Relaxed surfaces of Sr2Ir3O8 (R-3m)

Miller indices refer to the conventional cell with roughly a = 6.3 Å, c = 16.1 Å. A slab's termination, or an adsorbate's site, needn't be the most stable one. Unless it was free, the lattice is the bulk crystal's, which may come from another functional.

A (0001) slab (12 Ir, 32 O and 8 Sr atoms, net moment 3.6 μB), relaxed in r2SCAN:
52
Lattice="6.3573 0 0 0 11.0028 0 0 0 25.1775" pbc="T T F"
Sr 3.169 5.494 8.072
Sr 0.009 10.995 8.072
O 1.806 1.032 8.978
O 4.565 1.019 8.982
O 3.183 3.419 8.986
O 6.355 3.66 8.982
O 1.373 6.533 8.978
O 4.971 6.52 8.982
O 6.353 8.921 8.986
O 3.181 9.161 8.982
Ir 1.6 2.737 9.954
Ir 4.765 2.734 9.954
Ir 6.356 5.498 9.954
Ir 1.578 8.239 9.954
Ir 4.771 8.235 9.954
Ir 3.18 11 9.954
O 3.188 1.819 10.907
O 0.006 2.033 10.946
O 6.348 7.32 10.907
O 3.173 7.535 10.946
O 1.402 4.465 10.951
O 4.952 4.468 10.955
O 1.776 9.967 10.951
O 4.584 9.97 10.955
Sr 3.177 5.487 12.276
Sr 0.002 10.989 12.276
Sr 6.355 3.654 12.902
Sr 3.181 9.156 12.902
O 6.351 1.607 14.232
O 1.774 4.673 14.223
O 4.581 4.676 14.227
O 3.185 7.108 14.232
O 1.405 10.175 14.223
O 4.955 10.178 14.227
O 3.17 1.821 14.27
O 0.009 7.322 14.27
Ir 1.592 0.906 15.223
Ir 4.757 0.903 15.224
Ir 3.178 3.643 15.223
Ir 1.586 6.408 15.223
Ir 4.779 6.404 15.224
Ir 0.001 9.145 15.223
O 3.175 0.221 16.192
O 1.792 2.621 16.196
O 4.551 2.608 16.2
O 3.177 5.482 16.196
O 0.004 5.722 16.192
O 1.386 8.122 16.196
O 4.985 8.11 16.2
O 0.002 10.983 16.196
Sr 6.348 3.648 17.105
Sr 3.188 9.149 17.105
